Relaxed surfaces of Ga2AlN3 (Imm2)

Miller indices refer to the conventional cell with roughly a = 3.2 Å, b = 9.5 Å, c = 4.5 Å. A slab's termination, or an adsorbate's site, needn't be the most stable one. Unless it was free, the lattice is the bulk crystal's, which may come from another functional.

A (010) slab (2 Al, 4 Ga and 6 N atoms), relaxed in r2SCAN:
12
Lattice="3.1512 0 0 0 4.4513 0 0 0 21.8024" pbc="T T F"
N 1.576 1.087 6.995
Ga 0 0.166 7.178
Al 1.576 2.207 8.487
N 0 3.241 8.53
N 1.576 1.122 10.07
Ga 0 4.426 10.125
Ga 1.576 2.201 11.677
N 0 3.347 11.732
N 1.576 1.015 13.272
Al 0 4.432 13.316
Ga 1.576 2.392 14.624
N 0 3.312 14.807

A (010) slab (3 Al, 6 Ga and 9 N atoms), relaxed in r2SCAN+rVV10:
18
Lattice="3.1455 0 0 0 4.4434 0 0 0 26.5065" pbc="T T F"
N 1.573 1.095 6.988
Ga 0 0.173 7.172
Al 1.573 2.21 8.484
N 0 3.243 8.527
N 1.573 1.129 10.065
Ga 0 4.429 10.113
Ga 1.573 2.202 11.683
N 0 3.343 11.718
N 1.573 1.041 13.253
Al 0 4.433 13.253
Ga 1.573 2.202 14.824
N 0 3.343 14.788
N 1.573 1.129 16.441
Ga 0 4.429 16.393
Al 1.573 2.21 18.023
N 0 3.243 17.98
Ga 0 0.173 19.335
N 1.573 1.095 19.519

A (132) slab (7 Al, 14 Ga and 21 N atoms), relaxed in r2SCAN+rVV10 with the first 18 atoms held:
42
Lattice="5.4469 0 0 -0.0042 7.702 0 0 0 23.4482" pbc="T T F"
Ga 5.442 0.003 10.148
N 3.654 3.244 10.114
N 1.837 0.628 10.191
Ga 1.823 2.57 10.156
Al 3.628 5.135 10.156
N 5.402 5.763 10.154
Al 2.724 0.002 11.727
N 4.498 0.63 11.726
Ga 4.534 2.572 11.72
Ga 0.914 5.139 11.728
N 2.745 5.812 11.686
N 0.929 3.197 11.763
Ga 0.01 0.006 13.299
N 1.841 0.679 13.257
Al 1.816 2.57 13.299
N 3.59 3.199 13.298
Ga 3.626 5.141 13.292
N 0.021 5.766 13.334
N 1.762 0.632 6.989
N 3.638 3.195 7.021
N 5.417 5.849 6.982
Ga 1.974 2.439 7.198
Ga 3.802 5.014 7.194
Al 0.139 7.613 7.205
N 4.542 0.691 8.53
Al 4.537 2.572 8.537
Ga 0.897 5.139 8.527
Ga 2.724 7.698 8.535
N 0.852 3.208 8.562
N 2.722 5.767 8.603
N 0.922 3.252 14.841
Ga 2.715 0.011 14.916
N 4.541 0.649 14.929
Ga 4.552 2.579 14.919
Al 0.905 5.135 14.915
N 2.663 5.782 14.885
Al 0.153 7.59 16.244
Ga 1.979 2.463 16.26
Ga 3.797 5.033 16.251
N -0.003 5.819 16.386
N 1.752 0.658 16.467
N 3.638 3.22 16.511

A (100) slab (7 Al, 14 Ga and 21 N atoms), relaxed in r2SCAN+rVV10:
42
Lattice="4.4434 0 0 0 9.4359 0 0 0 23.3766" pbc="T T F"
N 3.407 1.537 6.939
N 3.407 7.899 6.939
N 3.329 4.718 6.997
Al 4.285 0 7.17
Ga 4.259 3.145 7.16
Ga 4.259 6.291 7.16
N 1.101 0 8.54
Ga 2.245 1.569 8.487
N 1.175 3.177 8.528
Al 2.238 4.718 8.507
N 1.175 6.259 8.528
Ga 2.245 7.867 8.487
Al 0.03 0 10.128
N 3.383 1.535 10.108
Ga 0.02 3.151 10.125
N 3.296 4.718 10.115
Ga 0.02 6.285 10.125
N 3.383 7.901 10.108
N 1.088 0 11.688
Ga 2.254 1.565 11.688
N 1.167 3.181 11.688
Al 2.253 4.718 11.688
N 1.167 6.255 11.688
Ga 2.254 7.871 11.688
Al 0.03 0 13.248
N 3.383 1.535 13.268
Ga 0.02 3.151 13.251
N 3.296 4.718 13.261
Ga 0.02 6.285 13.251
N 3.383 7.901 13.268
N 1.101 0 14.836
N 1.175 3.177 14.849
N 1.175 6.259 14.849
Ga 2.245 1.569 14.89
Al 2.238 4.718 14.87
Ga 2.245 7.867 14.89
Al 4.285 0 16.206
Ga 4.259 3.145 16.216
Ga 4.259 6.291 16.216
N 3.407 1.537 16.438
N 3.329 4.718 16.38
N 3.407 7.899 16.438

A (010) slab (5 Al, 10 Ga and 15 N atoms), relaxed in r2SCAN+rVV10 with the first 10 atoms held:
30
Lattice="3.1455 0 0 0 4.4434 0 0 0 35.9424" pbc="T T F"
Ga 1.573 2.222 14.819
N 0 3.361 14.789
Ga 0 0 16.406
N 1.573 1.14 16.435
Al 1.573 2.227 17.971
N 0 3.278 17.971
Ga 0 0 19.537
N 1.573 1.14 19.507
Ga 1.573 2.222 21.124
N 0 3.361 21.153
N 1.573 1.11 6.989
Ga 0 0.186 7.173
Al 1.573 2.224 8.485
N 0 3.257 8.527
Ga 0 0.001 10.114
N 1.573 1.144 10.066
Ga 1.573 2.218 11.682
N 0 3.359 11.719
Al 0 0.005 13.254
N 1.573 1.056 13.254
Al 0 0.005 22.688
N 1.573 1.056 22.689
N 0 3.359 24.223
Ga 1.573 2.218 24.26
Ga 0 0.001 25.828
N 1.573 1.144 25.877
N 0 3.257 27.415
Al 1.573 2.224 27.458
Ga 0 0.186 28.77
N 1.573 1.11 28.953
